Relaxed structures from a DFT study of interstitial N at the (114)[1-10] symmetric tilt grain boundary in C11b MoSi2

They can include metastable forms and reference structures, such as a clean host or a free molecule. Learned potentials proposed many of the starting structures, and made any amorphous part.

A periodic cell (Mo48NSi96), relaxed in r2SCAN with the first 24 atoms held:
145
Lattice="6.792 -5.9819 0 6.792 5.9819 0 0 0 24.0344" pbc="T T T"
Si 7.597 -3.349 0.242
Si 5.333 2.633 0.242
Si 9.861 2.633 0.242
Mo 2.32 -0.952 0.492
Mo 6.848 -0.952 0.492
Mo 11.376 -0.952 0.492
Si 2.655 1.518 0.981
Si 7.183 1.518 0.981
Si 11.711 1.518 0.981
Si 4.716 -1.73 1.651
Si 9.244 -1.73 1.651
Si 6.98 4.252 1.651
Si 2.054 0.121 22.04
Si 6.582 0.121 22.04
Si 11.11 0.121 22.04
Si 6.552 -2.538 22.349
Si 4.288 3.444 22.349
Si 8.816 3.444 22.349
Mo 6.556 -5.119 22.925
Mo 4.292 0.863 22.925
Mo 8.82 0.863 22.925
Si 4.53 -1.563 23.307
Si 9.058 -1.563 23.307
Si 6.794 4.419 23.307
Mo 7.036 -5.204 2.049
Mo 4.772 0.78 2.05
Mo 9.301 0.78 2.05
Si 6.961 -2.635 2.546
Si 4.698 3.347 2.551
Si 9.226 3.346 2.55
Si 2.478 -0.051 2.999
Si 11.534 -0.051 3
Si 7.006 -0.05 2.998
Mo 4.728 -3.478 3.498
Mo 9.255 -3.478 3.497
Mo 6.992 2.506 3.501
Si 4.731 -0.901 4.038
Si 9.26 -0.902 4.039
Si 6.995 5.077 4.038
Si 6.99 -4.336 4.47
Si 4.726 1.649 4.477
Si 9.255 1.649 4.478
Mo 2.469 -1.772 4.975
Mo 6.998 -1.773 4.963
Mo 11.528 -1.771 4.976
Si 2.464 0.786 5.485
Si 6.993 0.786 5.489
Si 11.521 0.783 5.487
Si 4.726 -2.625 5.955
Si 9.261 -2.622 5.954
Si 6.993 3.357 5.962
Mo 0.202 -0.061 6.447
Mo 4.726 -0.055 6.444
Mo 9.26 -0.054 6.449
Si 6.988 -3.472 6.945
Si 4.727 2.518 6.986
Si 9.257 2.512 6.986
Si 2.462 -0.902 7.45
Si 6.992 -0.898 7.435
Si 11.517 -0.896 7.463
Mo 2.464 1.639 7.925
Mo 6.988 1.647 7.945
Mo 11.507 1.636 7.935
Si 9.248 -1.756 8.442
Si 4.72 -1.744 8.446
Si 6.985 4.237 8.459
Si 6.985 -5.203 8.869
Si 4.728 0.792 8.884
Si 9.26 0.776 8.895
Mo 6.978 -2.649 9.28
Mo 9.242 3.344 9.396
Mo 4.71 3.357 9.389
Si 2.473 -0.106 9.977
Si 6.981 -0.148 9.98
Si 11.507 -0.119 10.055
Si 4.773 -3.456 10.294
Si 9.226 -3.452 10.316
Si 7.016 2.549 10.316
Mo 9.26 -0.888 10.905
Mo 4.727 -0.839 10.868
Mo 7.045 5.142 10.895
Si 6.861 -4.332 11.211
Si 4.554 1.592 11.253
Si 9.022 1.553 11.273
Si 3.707 -2.645 12.208
Si 6.049 3.374 12.278
Mo 2.373 0.859 12.449
N 6.895 -3.03 12.455
Si 8.637 -2.687 12.454
Mo 6.736 0.96 12.512
Mo 11.149 0.919 12.568
Si 6.394 -1.43 12.919
Si 1.879 -1.547 13.031
Si 10.979 -1.524 13.04
Si 6.508 -4.256 13.733
Si 4.401 1.73 13.661
Si 8.883 1.705 13.675
Mo 4.322 -0.8 14.066
Mo 8.843 -0.794 14.111
Mo 6.553 5.206 14.105
Si 4.37 -3.347 14.574
Si 6.639 2.625 14.589
Si 8.888 -3.395 14.679
Si 2.067 0.035 15.013
Si 6.6 0.016 15.06
Si 11.107 0.052 15.052
Mo 8.865 3.473 15.543
Mo 6.605 -2.527 15.635
Mo 4.34 3.458 15.551
Si 6.601 -5.088 16.103
Si 4.338 0.888 16.08
Si 8.859 0.901 16.088
Si 4.344 -1.664 16.522
Si 8.86 -1.652 16.537
Si 6.605 4.325 16.523
Mo 2.074 1.752 17.044
Mo 6.593 1.767 17.025
Mo 11.111 1.762 17.033
Si 2.07 -0.794 17.531
Si 6.594 -0.794 17.545
Si 11.122 -0.792 17.539
Si 6.59 -3.361 18.023
Si 4.334 2.615 18.011
Si 8.858 2.619 18.005
Mo 13.383 0.049 18.506
Mo 4.326 0.054 18.503
Mo 8.858 0.053 18.508
Si 4.324 -2.518 19.033
Si 8.855 -2.52 19.039
Si 6.59 3.463 19.031
Si 2.061 0.891 19.508
Si 6.59 0.894 19.5
Si 11.117 0.897 19.501
Mo 2.062 -1.646 19.991
Mo 6.59 -1.647 19.998
Mo 11.12 -1.646 19.993
Si 6.589 -4.239 20.499
Si 4.326 1.744 20.497
Si 8.853 1.744 20.497
Si 4.318 -0.785 20.935
Si 8.846 -0.784 20.936
Si 6.582 5.195 20.936
Mo 4.333 -3.351 21.436
Mo 8.861 -3.352 21.439
Mo 6.597 2.631 21.435

A periodic cell (Mo48NSi96), relaxed in r2SCAN with the first 24 atoms held:
145
Lattice="6.792 -5.9819 0 6.792 5.9819 0 0 0 24.0344" pbc="T T T"
Si 7.597 -3.349 0.242
Si 5.333 2.633 0.242
Si 9.861 2.633 0.242
Mo 2.32 -0.952 0.492
Mo 6.848 -0.952 0.492
Mo 11.376 -0.952 0.492
Si 2.655 1.518 0.981
Si 7.183 1.518 0.981
Si 11.711 1.518 0.981
Si 4.716 -1.73 1.651
Si 9.244 -1.73 1.651
Si 6.98 4.252 1.651
Si 2.054 0.121 22.04
Si 6.582 0.121 22.04
Si 11.11 0.121 22.04
Si 6.552 -2.538 22.349
Si 4.288 3.444 22.349
Si 8.816 3.444 22.349
Mo 6.556 -5.119 22.925
Mo 4.292 0.863 22.925
Mo 8.82 0.863 22.925
Si 4.53 -1.563 23.307
Si 9.058 -1.563 23.307
Si 6.794 4.419 23.307
Mo 7.041 -5.199 2.06
Mo 4.776 0.783 2.061
Mo 9.304 0.783 2.061
Si 6.966 -2.631 2.554
Si 4.703 3.35 2.553
Si 9.229 3.351 2.553
Si 2.483 -0.046 3.004
Si 7.011 -0.045 3.004
Si 11.54 -0.046 3.002
Mo 4.734 -3.471 3.507
Mo 9.261 -3.471 3.507
Mo 6.997 2.511 3.509
Si 4.738 -0.896 4.044
Si 9.267 -0.897 4.043
Si 7.002 5.089 4.05
Si 6.997 -4.324 4.481
Si 4.733 1.657 4.483
Si 9.261 1.658 4.483
Mo 2.479 -1.763 4.986
Mo 7.005 -1.758 4.995
Mo 11.533 -1.763 4.984
Si 2.475 0.794 5.496
Si 7.001 0.799 5.5
Si 11.527 0.792 5.493
Si 4.735 -2.611 5.965
Si 9.268 -2.614 5.965
Si 7.002 3.368 5.967
Mo 0.213 -0.039 6.468
Mo 4.741 -0.048 6.464
Mo 9.264 -0.05 6.463
Si 7 -3.48 6.966
Si 4.737 2.526 6.99
Si 9.264 2.527 6.991
Si 2.468 -0.884 7.463
Si 7 -0.889 7.468
Si 11.534 -0.886 7.458
Mo 2.444 1.667 7.948
Mo 11.549 1.663 7.938
Mo 7.001 1.659 7.953
Si 4.725 -1.728 8.464
Si 9.274 -1.737 8.452
Si 6.995 4.262 8.464
Si 7.003 -5.152 8.949
Si 4.742 0.802 8.895
Si 9.268 0.801 8.89
Mo 4.73 3.365 9.382
Mo 9.249 3.365 9.392
Mo 6.965 -2.572 9.529
Si 2.478 -0.101 10.014
Si 11.558 -0.115 10.014
Si 7.001 -0.05 10.016
Si 4.691 -3.494 10.286
Si 9.306 -3.453 10.306
Si 7.03 2.574 10.328
Mo 4.731 -0.831 10.849
Mo 9.347 -0.842 10.837
Mo 7.038 5.128 10.909
Si 4.548 1.586 11.269
Si 9.044 1.57 11.284
Si 6.758 -4.364 11.397
N 6.927 -2.623 11.818
Si 3.726 -2.627 12.237
Si 6.021 3.358 12.284
Si 8.618 -2.593 12.358
Mo 2.245 0.937 12.516
Mo 11.263 0.941 12.515
Mo 6.719 0.963 12.523
Si 1.885 -1.537 13.024
Si 6.457 -1.461 13.042
Si 10.964 -1.5 13.004
Si 4.362 1.716 13.669
Si 8.87 1.695 13.678
Si 6.604 -4.381 13.772
Mo 4.306 -0.806 14.067
Mo 8.832 -0.797 14.108
Mo 6.547 5.152 14.118
Si 4.366 -3.36 14.556
Si 8.879 -3.386 14.599
Si 6.626 2.611 14.587
Si 2.065 0.028 15.031
Si 11.113 0.033 15.045
Si 6.586 0.054 15.061
Mo 6.595 -2.521 15.511
Mo 4.326 3.456 15.546
Mo 8.864 3.465 15.532
Si 6.589 -5.115 16.108
Si 4.324 0.889 16.075
Si 8.858 0.896 16.081
Si 4.334 -1.668 16.507
Si 8.857 -1.664 16.518
Si 6.595 4.308 16.529
Mo 2.054 1.756 17.023
Mo 6.586 1.759 17.024
Mo 11.116 1.76 17.016
Si 2.064 -0.8 17.531
Si 6.59 -0.799 17.531
Si 11.114 -0.799 17.537
Si 6.588 -3.371 17.999
Si 4.324 2.612 18.001
Si 8.853 2.611 18
Mo 4.322 0.046 18.489
Mo 8.849 0.048 18.496
Mo 13.377 0.044 18.501
Si 4.321 -2.522 19.024
Si 8.85 -2.524 19.028
Si 6.584 3.458 19.031
Si 2.058 0.891 19.497
Si 6.586 0.892 19.496
Si 11.113 0.893 19.494
Mo 2.061 -1.648 19.984
Mo 6.587 -1.648 19.981
Mo 11.115 -1.648 19.987
Si 6.586 -4.24 20.495
Si 4.322 1.741 20.494
Si 8.851 1.742 20.495
Si 4.316 -0.788 20.932
Si 8.844 -0.788 20.932
Si 6.58 5.193 20.936
Mo 4.331 -3.353 21.429
Mo 8.859 -3.354 21.431
Mo 6.595 2.628 21.432

A periodic cell (Mo48NSi96), relaxed in r2SCAN with the first 24 atoms held:
145
Lattice="6.792 -5.9819 0 6.792 5.9819 0 0 0 24.0344" pbc="T T T"
Si 7.597 -3.349 0.242
Si 5.333 2.633 0.242
Si 9.861 2.633 0.242
Mo 2.32 -0.952 0.492
Mo 6.848 -0.952 0.492
Mo 11.376 -0.952 0.492
Si 2.655 1.518 0.981
Si 7.183 1.518 0.981
Si 11.711 1.518 0.981
Si 4.716 -1.73 1.651
Si 9.244 -1.73 1.651
Si 6.98 4.252 1.651
Si 2.054 0.121 22.04
Si 6.582 0.121 22.04
Si 11.11 0.121 22.04
Si 6.552 -2.538 22.349
Si 4.288 3.444 22.349
Si 8.816 3.444 22.349
Mo 6.556 -5.119 22.925
Mo 4.292 0.863 22.925
Mo 8.82 0.863 22.925
Si 4.53 -1.563 23.307
Si 9.058 -1.563 23.307
Si 6.794 4.419 23.307
Mo 9.301 0.778 2.049
Mo 7.037 -5.206 2.05
Mo 4.771 0.777 2.051
Si 6.96 -2.639 2.542
Si 4.698 3.343 2.546
Si 9.226 3.344 2.547
Si 2.478 -0.056 2.996
Si 7.005 -0.053 2.993
Si 11.535 -0.055 2.994
Mo 4.728 -3.481 3.494
Mo 9.256 -3.483 3.494
Mo 6.992 2.502 3.497
Si 4.73 -0.905 4.035
Si 9.26 -0.906 4.027
Si 6.996 5.075 4.037
Si 6.99 -4.34 4.468
Si 4.725 1.645 4.472
Si 9.254 1.646 4.469
Mo 2.469 -1.776 4.976
Mo 6.997 -1.779 4.961
Mo 11.527 -1.778 4.971
Si 2.463 0.776 5.483
Si 6.992 0.782 5.479
Si 11.521 0.779 5.477
Si 4.729 -2.63 5.949
Si 9.258 -2.637 5.937
Si 6.992 3.352 5.955
Mo 4.726 -0.061 6.443
Mo 9.258 -0.066 6.425
Mo 0.203 -0.067 6.451
Si 6.985 -3.484 6.954
Si 4.726 2.507 6.981
Si 9.26 2.508 6.979
Si 6.985 -0.908 7.413
Si 11.523 -0.905 7.439
Si 2.461 -0.91 7.455
Mo 2.458 1.628 7.931
Mo 6.984 1.64 7.935
Mo 11.517 1.634 7.917
Si 4.718 -1.755 8.438
Si 9.242 -1.772 8.375
Si 6.984 4.229 8.462
Si 6.977 -5.204 8.889
Si 4.719 0.782 8.881
Si 9.281 0.767 8.853
Mo 6.964 -2.654 9.318
Mo 4.705 3.34 9.389
Mo 9.249 3.348 9.4
Si 6.99 -0.135 9.902
Si 2.446 -0.127 10.005
Si 11.504 -0.11 9.997
Si 4.776 -3.485 10.291
Si 9.184 -3.451 10.289
Si 7.023 2.53 10.305
Mo 9.248 -0.921 10.717
Mo 4.767 -0.87 10.884
Mo 7.009 5.126 10.916
Si 9.034 1.495 11.237
Si 6.841 -4.35 11.276
Si 4.517 1.564 11.259
Si 3.675 -2.657 12.194
Si 6.054 3.31 12.286
Si 9.031 -2.595 12.467
N 7.87 -1.244 12.459
Mo 11.254 0.931 12.507
Mo 2.211 0.969 12.533
Mo 6.719 0.888 12.572
Si 6.237 -1.787 12.801
Si 1.871 -1.532 13.016
Si 11.05 -1.492 13.09
Si 6.611 -4.21 13.619
Si 4.392 1.704 13.692
Si 8.911 1.722 13.665
Mo 4.297 -0.792 14.084
Mo 6.569 5.219 14.098
Mo 8.875 -0.78 14.235
Si 4.355 -3.353 14.572
Si 6.631 2.618 14.607
Si 8.879 -3.381 14.702
Si 2.067 0.033 15.047
Si 6.559 0.022 15.072
Si 11.13 0.075 15.065
Mo 6.596 -2.505 15.527
Mo 8.857 3.47 15.537
Mo 4.345 3.478 15.587
Si 6.596 -5.066 16.074
Si 4.332 0.904 16.093
Si 8.866 0.922 16.121
Si 4.34 -1.65 16.514
Si 6.602 4.334 16.533
Si 8.862 -1.649 16.59
Mo 2.066 1.763 17.049
Mo 6.593 1.766 17.035
Mo 11.133 1.786 17.034
Si 2.064 -0.792 17.54
Si 6.59 -0.79 17.547
Si 11.129 -0.776 17.552
Si 6.593 -3.359 18.012
Si 4.333 2.623 18.026
Si 8.86 2.624 18.014
Mo 4.324 0.056 18.501
Mo 8.853 0.057 18.522
Mo 13.387 0.061 18.503
Si 4.327 -2.514 19.035
Si 6.59 3.469 19.036
Si 8.855 -2.518 19.051
Si 2.062 0.894 19.513
Si 6.586 0.899 19.508
Si 11.118 0.903 19.503
Mo 2.064 -1.642 19.99
Mo 6.59 -1.641 19.993
Mo 11.119 -1.641 19.997
Si 6.588 -4.235 20.5
Si 4.325 1.746 20.502
Si 8.854 1.748 20.503
Si 4.319 -0.784 20.938
Si 8.846 -0.783 20.944
Si 6.583 5.2 20.937
Mo 8.861 -3.352 21.44
Mo 4.333 -3.349 21.436
Mo 6.597 2.632 21.436

A periodic cell (Mo48NSi96), relaxed in r2SCAN with the first 24 atoms held:
145
Lattice="6.792 -5.9819 0 6.792 5.9819 0 0 0 24.0344" pbc="T T T"
Si 7.597 -3.349 0.242
Si 5.333 2.633 0.242
Si 9.861 2.633 0.242
Mo 2.32 -0.952 0.492
Mo 6.848 -0.952 0.492
Mo 11.376 -0.952 0.492
Si 2.655 1.518 0.981
Si 7.183 1.518 0.981
Si 11.711 1.518 0.981
Si 4.716 -1.73 1.651
Si 9.244 -1.73 1.651
Si 6.98 4.252 1.651
Si 2.054 0.121 22.04
Si 6.582 0.121 22.04
Si 11.11 0.121 22.04
Si 6.552 -2.538 22.349
Si 4.288 3.444 22.349
Si 8.816 3.444 22.349
Mo 6.556 -5.119 22.925
Mo 4.292 0.863 22.925
Mo 8.82 0.863 22.925
Si 4.53 -1.563 23.307
Si 9.058 -1.563 23.307
Si 6.794 4.419 23.307
Mo 7.013 -5.204 2.058
Mo 4.749 0.778 2.058
Mo 9.277 0.778 2.059
Si 9.207 3.346 2.549
Si 6.943 -2.636 2.55
Si 4.679 3.347 2.552
Si 2.451 -0.047 3.002
Si 6.979 -0.049 3.001
Si 11.506 -0.049 3.002
Mo 4.697 -3.474 3.508
Mo 9.224 -3.472 3.51
Mo 6.961 2.508 3.506
Si 4.691 -0.899 4.04
Si 9.22 -0.9 4.045
Si 6.956 5.082 4.041
Si 6.95 -4.329 4.479
Si 4.686 1.655 4.479
Si 9.215 1.653 4.481
Mo 2.426 -1.767 4.979
Mo 6.952 -1.765 4.986
Mo 11.478 -1.765 4.984
Si 2.412 0.795 5.496
Si 6.942 0.793 5.49
Si 11.468 0.788 5.495
Si 4.674 -2.619 5.959
Si 9.202 -2.615 5.966
Si 6.94 3.366 5.955
Mo 0.142 -0.05 6.455
Mo 9.196 -0.051 6.47
Mo 4.67 -0.048 6.452
Si 6.919 -3.468 6.98
Si 4.661 2.529 6.992
Si 9.194 2.52 6.983
Si 2.398 -0.891 7.444
Si 6.921 -0.895 7.441
Si 11.448 -0.892 7.463
Mo 6.915 1.659 7.937
Mo 11.451 1.646 7.951
Mo 2.369 1.663 7.954
Si 4.637 -1.744 8.44
Si 6.914 4.235 8.45
Si 9.172 -1.751 8.476
Si 6.902 -5.199 8.876
Si 4.628 0.819 8.874
Si 9.19 0.794 8.903
Mo 6.879 -2.604 9.437
Mo 4.627 3.365 9.396
Mo 9.179 3.351 9.366
Si 6.89 -0.031 9.899
Si 2.343 -0.095 9.964
Si 11.429 -0.127 10.035
Si 4.653 -3.472 10.334
Si 6.97 2.557 10.317
Si 9.157 -3.42 10.386
Mo 4.614 -0.814 10.825
Mo 9.083 -0.877 10.939
Mo 6.944 5.101 10.873
Si 6.812 -4.46 11.214
Si 4.49 1.604 11.266
Si 9.033 1.612 11.297
Si 6.609 -1.446 11.931
Si 3.823 -2.618 12.343
Si 6.035 3.327 12.31
Mo 2.255 0.908 12.485
Mo 6.752 0.947 12.48
Mo 11.247 0.917 12.494
Si 8.617 -2.658 12.6
Si 1.92 -1.551 12.986
N 6.896 -2.629 13.138
Si 11.024 -1.519 13.052
Si 6.582 -4.312 13.596
Si 4.432 1.674 13.679
Si 8.92 1.71 13.686
Mo 4.331 -0.797 14.102
Mo 6.623 5.174 14.084
Mo 9.01 -0.738 14.173
Si 4.412 -3.357 14.591
Si 6.688 2.615 14.594
Si 9.042 -3.437 14.73
Si 2.147 0.001 15.03
Si 6.644 0.018 14.97
Si 11.188 0.046 15.065
Mo 6.678 -2.508 15.437
Mo 4.414 3.455 15.578
Mo 8.911 3.463 15.55
Si 6.663 -5.071 16.047
Si 4.408 0.873 16.079
Si 8.905 0.905 16.093
Si 4.394 -1.664 16.506
Si 8.933 -1.649 16.534
Si 6.661 4.324 16.525
Mo 6.642 1.75 17.017
Mo 11.195 1.774 17.021
Mo 2.104 1.751 17.051
Si 2.112 -0.8 17.533
Si 6.643 -0.801 17.511
Si 11.175 -0.793 17.541
Si 6.643 -3.381 18.014
Si 4.378 2.61 18.012
Si 8.901 2.614 17.999
Mo 4.37 0.041 18.494
Mo 8.892 0.046 18.504
Mo 13.422 0.053 18.494
Si 4.358 -2.521 19.026
Si 8.89 -2.524 19.036
Si 6.623 3.457 19.029
Si 2.096 0.885 19.508
Si 6.62 0.892 19.494
Si 11.147 0.894 19.497
Mo 2.089 -1.65 19.988
Mo 6.617 -1.645 19.981
Mo 11.144 -1.648 19.992
Si 6.609 -4.237 20.495
Si 4.347 1.741 20.496
Si 8.874 1.742 20.495
Si 4.337 -0.789 20.933
Si 8.862 -0.788 20.936
Si 6.601 5.196 20.93
Mo 4.347 -3.352 21.431
Mo 8.875 -3.354 21.435
Mo 6.611 2.628 21.43

A periodic cell (Mo48NSi96), relaxed in r2SCAN with the first 24 atoms held:
145
Lattice="6.792 -5.9819 0 6.792 5.9819 0 0 0 24.0344" pbc="T T T"
Si 7.597 -3.349 0.242
Si 5.333 2.633 0.242
Si 9.861 2.633 0.242
Mo 2.32 -0.952 0.492
Mo 6.848 -0.952 0.492
Mo 11.376 -0.952 0.492
Si 2.655 1.518 0.981
Si 7.183 1.518 0.981
Si 11.711 1.518 0.981
Si 4.716 -1.73 1.651
Si 9.244 -1.73 1.651
Si 6.98 4.252 1.651
Si 2.054 0.121 22.04
Si 6.582 0.121 22.04
Si 11.11 0.121 22.04
Si 6.552 -2.538 22.349
Si 4.288 3.444 22.349
Si 8.816 3.444 22.349
Mo 6.556 -5.119 22.925
Mo 4.292 0.863 22.925
Mo 8.82 0.863 22.925
Si 4.53 -1.563 23.307
Si 9.058 -1.563 23.307
Si 6.794 4.419 23.307
Mo 7.054 -5.202 2.058
Mo 4.791 0.78 2.054
Mo 9.319 0.779 2.057
Si 6.977 -2.637 2.549
Si 4.712 3.345 2.549
Si 9.241 3.344 2.547
Si 2.499 -0.054 2.996
Si 7.028 -0.054 2.998
Si 11.556 -0.055 2.998
Mo 4.752 -3.481 3.505
Mo 9.279 -3.48 3.504
Mo 7.017 2.502 3.503
Si 4.764 -0.908 4.032
Si 9.289 -0.906 4.039
Si 7.024 5.077 4.042
Si 7.02 -4.337 4.479
Si 4.758 1.644 4.471
Si 9.285 1.646 4.476
Mo 2.505 -1.776 4.976
Mo 7.033 -1.778 4.979
Mo 11.561 -1.779 4.981
Si 2.5 0.779 5.484
Si 7.037 0.781 5.488
Si 11.559 0.779 5.492
Si 4.772 -2.634 5.956
Si 9.295 -2.632 5.955
Si 7.035 3.353 5.958
Mo 4.775 -0.068 6.44
Mo 0.245 -0.062 6.463
Mo 9.304 -0.064 6.451
Si 7.04 -3.478 6.984
Si 4.773 2.503 6.972
Si 9.305 2.505 6.985
Si 2.523 -0.924 7.426
Si 11.568 -0.903 7.446
Si 7.037 -0.908 7.453
Mo 2.51 1.612 7.95
Mo 7.056 1.641 7.945
Mo 11.558 1.639 7.951
Si 9.296 -1.741 8.428
Si 4.767 -1.769 8.451
Si 7.033 4.229 8.455
Si 4.852 0.762 8.82
Si 7.014 -5.188 8.91
Si 9.318 0.772 8.897
Mo 7.032 -2.638 9.379
Mo 4.768 3.322 9.371
Mo 9.288 3.345 9.403
Si 2.408 -0.164 9.882
Si 7.101 -0.114 10.022
Si 11.571 -0.117 10.005
Si 4.815 -3.45 10.339
Si 9.327 -3.359 10.276
Si 7.048 2.559 10.35
Mo 4.929 -0.929 10.925
Mo 9.364 -0.879 10.868
Mo 7.022 5.113 10.912
N 3.347 0.475 11.19
Si 4.67 1.614 11.187
Si 6.811 -4.412 11.309
Si 9.049 1.532 11.285
Si 3.714 -2.61 12.232
Si 8.331 -2.647 12.252
Si 6.06 3.393 12.354
Mo 11.245 0.949 12.51
Mo 6.656 0.964 12.545
Mo 2.031 0.935 12.741
Si 6.393 -1.549 12.995
Si 10.927 -1.537 13.035
Si 1.854 -1.541 13.084
Si 6.54 -4.236 13.692
Si 4.282 1.738 13.667
Si 8.842 1.748 13.665
Mo 4.257 -0.789 14.105
Mo 8.772 -0.776 14.066
Mo 6.515 5.214 14.115
Si 4.315 -3.336 14.582
Si 8.821 -3.349 14.629
Si 6.574 2.623 14.623
Si 6.538 0.046 15.035
Si 11.072 0.059 15.037
Si 2.019 0.058 15.097
Mo 6.547 -2.493 15.547
Mo 4.287 3.485 15.551
Mo 8.817 3.476 15.554
Si 6.553 -5.068 16.098
Si 4.287 0.914 16.083
Si 8.816 0.905 16.073
Si 4.296 -1.642 16.52
Si 8.818 -1.643 16.517
Si 6.558 4.336 16.534
Mo 6.553 1.773 17.031
Mo 11.078 1.777 17.023
Mo 2.025 1.774 17.058
Si 2.032 -0.784 17.548
Si 6.557 -0.782 17.534
Si 11.085 -0.783 17.535
Si 6.557 -3.353 18.01
Si 4.296 2.627 18.011
Si 8.825 2.624 18.011
Mo 4.297 0.059 18.504
Mo 8.823 0.062 18.497
Mo 13.35 0.06 18.506
Si 4.3 -2.511 19.032
Si 8.827 -2.509 19.035
Si 6.564 3.47 19.035
Si 2.038 0.902 19.507
Si 6.565 0.9 19.501
Si 11.092 0.902 19.498
Mo 2.043 -1.641 19.993
Mo 6.571 -1.64 19.991
Mo 11.1 -1.639 19.992
Si 6.572 -4.233 20.498
Si 4.309 1.748 20.497
Si 8.837 1.747 20.496
Si 4.306 -0.782 20.936
Si 8.833 -0.782 20.934
Si 6.569 5.199 20.937
Mo 4.321 -3.349 21.437
Mo 8.85 -3.349 21.44
Mo 6.586 2.632 21.438

A periodic cell (Mo48NSi96), relaxed in r2SCAN with the first 24 atoms held:
145
Lattice="6.792 -5.9819 0 6.792 5.9819 0 0 0 24.0344" pbc="T T T"
Si 7.597 -3.349 0.242
Si 5.333 2.633 0.242
Si 9.861 2.633 0.242
Mo 2.32 -0.952 0.492
Mo 6.848 -0.952 0.492
Mo 11.376 -0.952 0.492
Si 2.655 1.518 0.981
Si 7.183 1.518 0.981
Si 11.711 1.518 0.981
Si 4.716 -1.73 1.651
Si 9.244 -1.73 1.651
Si 6.98 4.252 1.651
Si 2.054 0.121 22.04
Si 6.582 0.121 22.04
Si 11.11 0.121 22.04
Si 6.552 -2.538 22.349
Si 4.288 3.444 22.349
Si 8.816 3.444 22.349
Mo 6.556 -5.119 22.925
Mo 4.292 0.863 22.925
Mo 8.82 0.863 22.925
Si 4.53 -1.563 23.307
Si 9.058 -1.563 23.307
Si 6.794 4.419 23.307
Mo 7.039 -5.205 2.052
Mo 4.775 0.776 2.053
Mo 9.302 0.776 2.052
Si 6.964 -2.639 2.55
Si 4.7 3.342 2.547
Si 9.228 3.342 2.549
Si 2.481 -0.057 2.996
Si 7.008 -0.055 2.999
Si 11.537 -0.055 2.997
Mo 4.732 -3.481 3.499
Mo 9.259 -3.483 3.497
Mo 6.994 2.499 3.499
Si 4.735 -0.909 4.041
Si 9.264 -0.907 4.036
Si 6.999 5.074 4.038
Si 6.994 -4.339 4.475
Si 4.731 1.642 4.475
Si 9.258 1.642 4.473
Mo 2.475 -1.78 4.974
Mo 7.004 -1.78 4.981
Mo 11.53 -1.781 4.972
Si 2.472 0.767 5.476
Si 6.998 0.778 5.49
Si 11.525 0.78 5.487
Si 9.263 -2.635 5.949
Si 4.734 -2.633 5.959
Si 6.998 3.346 5.955
Mo 0.209 -0.068 6.447
Mo 9.261 -0.068 6.435
Mo 4.737 -0.069 6.453
Si 6.999 -3.487 6.98
Si 4.735 2.5 6.973
Si 9.261 2.504 6.981
Si 11.53 -0.912 7.44
Si 2.47 -0.915 7.453
Si 6.992 -0.911 7.456
Mo 2.462 1.621 7.921
Mo 6.983 1.633 7.938
Mo 11.536 1.638 7.934
Si 9.255 -1.741 8.421
Si 6.991 4.215 8.44
Si 4.734 -1.76 8.457
Si 7.006 -5.222 8.884
Si 4.739 0.769 8.9
Si 9.27 0.8 8.87
Mo 6.982 -2.674 9.43
Mo 4.722 3.338 9.363
Mo 9.245 3.34 9.375
Si 2.476 -0.16 10.014
Si 6.993 -0.121 10.009
Si 11.501 -0.137 9.976
Si 9.332 -3.547 10.216
Si 4.718 -3.445 10.319
Si 7.01 2.517 10.319
Mo 9.264 -0.841 10.777
Mo 4.753 -0.875 10.894
Mo 7.022 5.066 10.876
Si 6.65 -4.566 11.265
Si 4.541 1.576 11.3
Si 9.037 1.555 11.271
Si 8.001 -2.771 11.968
Si 3.746 -2.648 12.294
Si 6.017 3.342 12.285
N 9.4 -1.945 12.509
Mo 2.184 0.914 12.502
Mo 11.243 0.916 12.527
Mo 6.706 0.961 12.532
Si 1.877 -1.529 12.984
Si 10.976 -1.578 13.124
Si 6.454 -1.49 13.08
Si 6.63 -4.265 13.667
Si 4.339 1.715 13.679
Si 8.845 1.716 13.689
Mo 4.296 -0.795 14.09
Mo 6.585 5.214 14.107
Mo 8.844 -0.737 14.186
Si 4.36 -3.362 14.593
Si 8.875 -3.387 14.635
Si 6.624 2.63 14.595
Si 2.059 0.031 15.041
Si 6.603 0.063 15.062
Si 11.123 0.055 15.053
Mo 6.59 -2.511 15.544
Mo 8.864 3.479 15.55
Mo 4.332 3.471 15.56
Si 6.594 -5.076 16.083
Si 4.325 0.899 16.081
Si 8.865 0.921 16.103
Si 4.334 -1.65 16.523
Si 8.852 -1.631 16.543
Si 6.596 4.337 16.525
Mo 2.06 1.771 17.035
Mo 6.575 1.782 17.037
Mo 11.124 1.776 17.032
Si 2.063 -0.786 17.536
Si 6.588 -0.783 17.541
Si 11.121 -0.784 17.544
Si 6.592 -3.357 18.009
Si 4.323 2.62 18.019
Si 8.851 2.627 18.006
Mo 4.321 0.056 18.502
Mo 8.851 0.06 18.518
Mo 13.38 0.06 18.505
Si 4.322 -2.513 19.032
Si 8.849 -2.511 19.036
Si 6.585 3.471 19.034
Si 2.057 0.898 19.504
Si 6.586 0.904 19.501
Si 11.114 0.903 19.501
Mo 2.06 -1.64 19.993
Mo 6.587 -1.641 19.992
Mo 11.115 -1.641 19.994
Si 6.587 -4.234 20.497
Si 4.322 1.747 20.498
Si 8.85 1.749 20.499
Si 4.316 -0.783 20.935
Si 8.844 -0.781 20.938
Si 6.581 5.2 20.936
Mo 4.332 -3.348 21.438
Mo 8.859 -3.35 21.439
Mo 6.594 2.633 21.438
